Relaxed crystal structures

Ba2CrOsO6 (R-3m), relaxed in r2SCAN:
{"group": "R-3m", "cell": {"a": 5.728, "c": 28.228}, "sites": [["Ba", "6c", 0, 0, 0.1278], ["Ba", "6c", 0, 0, 0.2879], ["Cr", "3a", 0, 0, 0], ["Cr", "3b", 0, 0, 0.5], ["Os", "6c", 0, 0, 0.4103], ["O", "18h", 0.4864, 0.5136, 0.1225], ["O", "18h", 0.5009, 0.4991, 0.2936]]}
